Relaxed structures from a DFT study of SiH2Cl2 adsorbed on Si-terminated C54-TiSi2(111)

They can include metastable forms and reference structures, such as a clean host or a free molecule. Learned potentials proposed many of the starting structures, and made any amorphous part.

A slab (Cl2H2Si49Ti24), relaxed in rev-vdW-DF2 with the first 30 atoms held:
77
Lattice="11.8869 0 0 -3.2621 11.4608 0 0 0 25" pbc="T T F"
Si 0.07 2.651 6
Si 6.014 2.651 6
Si 2.945 6.471 6
Si 8.889 6.471 6
Si -0.123 10.292 6
Si 5.82 10.292 6
Si 3.042 1.896 6.934
Si 8.986 1.896 6.934
Si -0.026 5.716 6.934
Si 5.917 5.716 6.934
Si 2.849 9.536 6.934
Si 8.792 9.536 6.934
Ti 5.072 0.384 7.256
Ti 11.016 0.384 7.256
Ti 2.004 4.204 7.256
Ti 7.947 4.204 7.256
Ti -1.065 8.024 7.256
Ti 4.879 8.024 7.256
Ti -0.968 3.448 8.19
Ti 4.975 3.448 8.19
Ti 1.907 7.269 8.19
Ti 7.85 7.269 8.19
Ti -1.162 11.089 8.19
Ti 4.782 11.089 8.19
Si 1.062 1.936 8.512
Si 7.005 1.936 8.512
Si 3.937 5.757 8.512
Si 9.88 5.757 8.512
Si 0.868 9.577 8.512
Si 6.812 9.577 8.512
Si 6.86 5.056 9.448
Si 3.989 1.203 9.453
Si 9.94 1.21 9.454
Si 0.93 5.032 9.451
Si -2.143 8.848 9.457
Si 3.796 8.853 9.455
Si 2.924 3.453 9.725
Si 8.855 3.455 9.745
Si -0.147 7.273 9.73
Si 5.794 7.286 9.731
Si 2.717 11.094 9.723
Si 8.675 11.093 9.738
Si -0.027 2.704 10.525
Si 5.901 2.745 10.545
Si 2.81 6.528 10.535
Si 8.772 6.504 10.529
Si -0.257 10.336 10.549
Si 5.705 10.329 10.541
Ti 1.999 1.188 11.145
Ti 7.927 1.173 11.104
Ti -1.055 5.001 11.119
Ti 4.837 5.024 11.107
Ti 1.79 8.825 11.124
Ti 7.739 8.814 11.137
Ti 4.914 0.413 11.905
Ti 10.88 0.441 11.898
Ti 1.873 4.269 11.887
Ti -1.201 8.089 11.89
Ti 4.723 8.089 11.89
Ti 7.823 4.265 11.99
Si 9.732 2.715 12.231
Si 3.862 2.769 12.241
Si 6.651 6.571 12.25
Si 3.618 10.375 12.237
Si 0.733 6.564 12.279
Si -2.321 10.384 12.265
Si 6.213 2.39 12.862
Si 0.167 2.642 12.888
Si 3.073 6.432 12.893
Si 8.989 6.489 12.885
Si 0.01 10.23 12.917
Si 5.939 10.276 12.907
H 6.916 3.725 13.548
Si 8.777 4.128 14.485
H 10.186 4.471 14.859
Cl 8.511 2.213 15.381
Cl 7.648 5.363 15.789

A slab (Cl2H2Si49Ti24), relaxed in rev-vdW-DF2 with the first 30 atoms held:
77
Lattice="11.8869 0 0 -3.2621 11.4608 0 0 0 25" pbc="T T F"
Si 0.07 2.651 6
Si 6.014 2.651 6
Si 2.945 6.471 6
Si 8.889 6.471 6
Si -0.123 10.292 6
Si 5.82 10.292 6
Si 3.042 1.896 6.934
Si 8.986 1.896 6.934
Si -0.026 5.716 6.934
Si 5.917 5.716 6.934
Si 2.849 9.536 6.934
Si 8.792 9.536 6.934
Ti 5.072 0.384 7.256
Ti 11.016 0.384 7.256
Ti 2.004 4.204 7.256
Ti 7.947 4.204 7.256
Ti -1.065 8.024 7.256
Ti 4.879 8.024 7.256
Ti -0.968 3.448 8.19
Ti 4.975 3.448 8.19
Ti 1.907 7.269 8.19
Ti 7.85 7.269 8.19
Ti -1.162 11.089 8.19
Ti 4.782 11.089 8.19
Si 1.062 1.936 8.512
Si 7.005 1.936 8.512
Si 3.937 5.757 8.512
Si 9.88 5.757 8.512
Si 0.868 9.577 8.512
Si 6.812 9.577 8.512
Si 3.997 1.211 9.459
Si 9.94 1.211 9.457
Si 0.929 5.031 9.458
Si 6.872 5.031 9.458
Si -2.139 8.852 9.459
Si 3.804 8.851 9.459
Si 2.92 3.453 9.735
Si 8.865 3.452 9.736
Si -0.148 7.272 9.736
Si 5.795 7.273 9.736
Si 2.726 11.093 9.735
Si 8.67 11.093 9.735
Si -0.05 2.701 10.537
Si 5.894 2.704 10.537
Si 2.825 6.522 10.539
Si 8.768 6.524 10.537
Si -0.242 10.343 10.539
Si 5.701 10.342 10.538
Ti 1.992 1.184 11.128
Ti 7.935 1.183 11.125
Ti -1.077 5.004 11.126
Ti 4.867 5.005 11.129
Ti 1.798 8.824 11.129
Ti 7.742 8.825 11.128
Ti 4.924 0.449 11.9
Ti 10.869 0.451 11.898
Ti 1.856 4.27 11.9
Ti 7.798 4.271 11.896
Ti -1.212 8.092 11.899
Ti 4.731 8.091 11.901
Si 3.807 2.752 12.262
Si 9.746 2.752 12.26
Si 0.735 6.571 12.266
Si 6.682 6.573 12.264
Si -2.331 10.393 12.262
Si 3.613 10.393 12.264
Si 0.192 2.614 12.897
Si 6.146 2.6 12.894
Si 3.072 6.429 12.898
Si 9.021 6.427 12.895
Si 0.004 10.248 12.899
Si 5.947 10.253 12.898
H 7.707 4.372 15.421
Cl 8.79 1.722 15.827
Cl 10.549 4.6 15.9
Si 8.725 3.727 16.287
H 8.445 3.863 17.735

A slab (Cl2H2Si49Ti24), relaxed in rev-vdW-DF2 with the first 30 atoms held:
77
Lattice="11.8869 0 0 -3.2621 11.4608 0 0 0 25" pbc="T T F"
Si 0.07 2.651 6
Si 6.014 2.651 6
Si 2.945 6.471 6
Si 8.889 6.471 6
Si -0.123 10.292 6
Si 5.82 10.292 6
Si 3.042 1.896 6.934
Si 8.986 1.896 6.934
Si -0.026 5.716 6.934
Si 5.917 5.716 6.934
Si 2.849 9.536 6.934
Si 8.792 9.536 6.934
Ti 5.072 0.384 7.256
Ti 11.016 0.384 7.256
Ti 2.004 4.204 7.256
Ti 7.947 4.204 7.256
Ti -1.065 8.024 7.256
Ti 4.879 8.024 7.256
Ti -0.968 3.448 8.19
Ti 4.975 3.448 8.19
Ti 1.907 7.269 8.19
Ti 7.85 7.269 8.19
Ti -1.162 11.089 8.19
Ti 4.782 11.089 8.19
Si 1.062 1.936 8.512
Si 7.005 1.936 8.512
Si 3.937 5.757 8.512
Si 9.88 5.757 8.512
Si 0.868 9.577 8.512
Si 6.812 9.577 8.512
Si 9.921 1.228 9.443
Si 3.995 1.215 9.454
Si 0.928 5.036 9.459
Si 6.86 5.034 9.453
Si 3.793 8.847 9.454
Si -2.143 8.851 9.452
Si 2.922 3.456 9.732
Si 8.861 3.462 9.739
Si -0.147 7.276 9.735
Si 5.786 7.272 9.727
Si 2.728 11.099 9.733
Si 8.66 11.101 9.748
Si -0.034 2.697 10.535
Si 5.884 2.702 10.539
Si 2.819 6.521 10.54
Si 8.765 6.502 10.539
Si -0.225 10.346 10.527
Si 5.695 10.346 10.522
Ti 2.007 1.181 11.136
Ti 7.922 1.182 11.136
Ti -1.081 5.003 11.139
Ti 4.861 5.007 11.124
Ti 1.796 8.826 11.134
Ti 7.734 8.798 11.083
Ti 4.915 0.46 11.89
Ti 1.877 4.283 11.889
Ti 7.77 4.285 11.889
Ti -1.202 8.083 11.894
Ti 4.729 8.1 11.897
Ti 10.894 0.455 12.016
Si 9.692 2.781 12.25
Si -2.333 10.349 12.205
Si 3.795 2.752 12.283
Si 0.745 6.571 12.265
Si 6.673 6.585 12.262
Si 3.595 10.404 12.263
Si 6.131 2.614 12.899
Si 0.15 2.725 12.885
Si 3.081 6.44 12.902
Si 8.996 6.474 12.902
Si 5.917 10.244 12.86
Si -0.017 10.268 12.893
H 11.538 1.047 13.601
Si 7.958 11.062 14.552
H 7.854 9.592 14.829
Cl 1.143 0.081 15.55
Cl 9.766 0.492 15.789

A slab (Cl2H2Si49Ti24), relaxed in rev-vdW-DF2 with the first 30 atoms held:
77
Lattice="11.8869 0 0 -3.2621 11.4608 0 0 0 25" pbc="T T F"
Si 0.07 2.651 6
Si 6.014 2.651 6
Si 2.945 6.471 6
Si 8.889 6.471 6
Si -0.123 10.292 6
Si 5.82 10.292 6
Si 3.042 1.896 6.934
Si 8.986 1.896 6.934
Si -0.026 5.716 6.934
Si 5.917 5.716 6.934
Si 2.849 9.536 6.934
Si 8.792 9.536 6.934
Ti 5.072 0.384 7.256
Ti 11.016 0.384 7.256
Ti 2.004 4.204 7.256
Ti 7.947 4.204 7.256
Ti -1.065 8.024 7.256
Ti 4.879 8.024 7.256
Ti -0.968 3.448 8.19
Ti 4.975 3.448 8.19
Ti 1.907 7.269 8.19
Ti 7.85 7.269 8.19
Ti -1.162 11.089 8.19
Ti 4.782 11.089 8.19
Si 1.062 1.936 8.512
Si 7.005 1.936 8.512
Si 3.937 5.757 8.512
Si 9.88 5.757 8.512
Si 0.868 9.577 8.512
Si 6.812 9.577 8.512
Si 3.997 1.212 9.459
Si 9.941 1.211 9.458
Si 0.929 5.031 9.458
Si 6.873 5.031 9.458
Si -2.14 8.851 9.459
Si 3.804 8.851 9.458
Si 2.92 3.453 9.736
Si 8.864 3.452 9.735
Si -0.149 7.272 9.735
Si 5.795 7.273 9.735
Si 2.727 11.093 9.735
Si 8.67 11.094 9.736
Si -0.049 2.702 10.54
Si 5.894 2.703 10.536
Si 2.825 6.522 10.538
Si 8.77 6.523 10.539
Si -0.244 10.344 10.534
Si 5.701 10.344 10.54
Ti 1.993 1.184 11.13
Ti 7.935 1.185 11.127
Ti -1.076 5.004 11.127
Ti 4.867 5.005 11.129
Ti 1.797 8.823 11.125
Ti 7.742 8.825 11.128
Ti 10.866 0.45 11.9
Ti 4.924 0.452 11.898
Ti 1.854 4.27 11.901
Ti 7.802 4.272 11.899
Ti -1.213 8.09 11.899
Ti 4.732 8.09 11.899
Si 3.805 2.753 12.266
Si 9.75 2.752 12.264
Si 0.738 6.573 12.264
Si 6.682 6.572 12.262
Si -2.332 10.393 12.265
Si 3.612 10.392 12.252
Si 0.199 2.605 12.9
Si 6.139 2.615 12.894
Si 3.072 6.429 12.897
Si 9.017 6.428 12.899
Si 0.005 10.244 12.89
Si 5.948 10.246 12.9
H 7.257 0.152 15.336
Cl 2.51 9.174 15.822
Cl 4.539 0.838 16.058
Si 2.958 11.13 16.281
H 3.38 11.191 17.7

A slab (Cl2H2Si49Ti24), relaxed in rev-vdW-DF2 with the first 30 atoms held:
77
Lattice="11.8869 0 0 -3.2621 11.4608 0 0 0 25" pbc="T T F"
Si 0.07 2.651 6
Si 6.014 2.651 6
Si 2.945 6.471 6
Si 8.889 6.471 6
Si -0.123 10.292 6
Si 5.82 10.292 6
Si 3.042 1.896 6.934
Si 8.986 1.896 6.934
Si -0.026 5.716 6.934
Si 5.917 5.716 6.934
Si 2.849 9.536 6.934
Si 8.792 9.536 6.934
Ti 5.072 0.384 7.256
Ti 11.016 0.384 7.256
Ti 2.004 4.204 7.256
Ti 7.947 4.204 7.256
Ti -1.065 8.024 7.256
Ti 4.879 8.024 7.256
Ti -0.968 3.448 8.19
Ti 4.975 3.448 8.19
Ti 1.907 7.269 8.19
Ti 7.85 7.269 8.19
Ti -1.162 11.089 8.19
Ti 4.782 11.089 8.19
Si 1.062 1.936 8.512
Si 7.005 1.936 8.512
Si 3.937 5.757 8.512
Si 9.88 5.757 8.512
Si 0.868 9.577 8.512
Si 6.812 9.577 8.512
Si 3.785 8.869 9.44
Si 3.995 1.211 9.458
Si 9.936 1.21 9.459
Si 0.92 5.025 9.455
Si 6.873 5.028 9.461
Si -2.136 8.857 9.453
Si 2.912 3.447 9.723
Si 8.87 3.458 9.743
Si -0.14 7.279 9.734
Si 5.773 7.273 9.734
Si 2.728 11.106 9.737
Si 8.67 11.095 9.726
Si -0.057 2.702 10.546
Si 5.902 2.69 10.544
Si 8.813 6.543 10.521
Si 2.823 6.551 10.516
Si -0.25 10.347 10.544
Si 5.686 10.325 10.525
Ti 1.99 1.185 11.121
Ti 7.939 1.172 11.146
Ti -1.071 5.011 11.15
Ti 4.845 4.986 11.107
Ti 1.782 8.832 11.12
Ti 7.759 8.835 11.13
Ti 4.928 0.443 11.901
Ti 10.889 0.455 11.889
Ti 1.852 4.253 11.893
Ti 7.813 4.264 11.907
Ti -1.204 8.096 11.889
Ti 4.75 8.079 11.984
Si 3.808 2.739 12.245
Si 6.678 6.532 12.194
Si 9.763 2.747 12.26
Si 0.767 6.586 12.278
Si -2.313 10.399 12.269
Si 3.612 10.376 12.254
Si 3.094 6.326 12.849
Si 0.206 2.606 12.914
Si 6.134 2.635 12.908
Si 8.996 6.451 12.892
Si 0.025 10.239 12.905
Si 5.963 10.307 12.88
H 5.795 7.404 13.36
Si 4.244 8.157 14.561
H 2.996 8.834 15.036
Cl 4.224 6.32 15.645
Cl 5.741 9.229 15.659
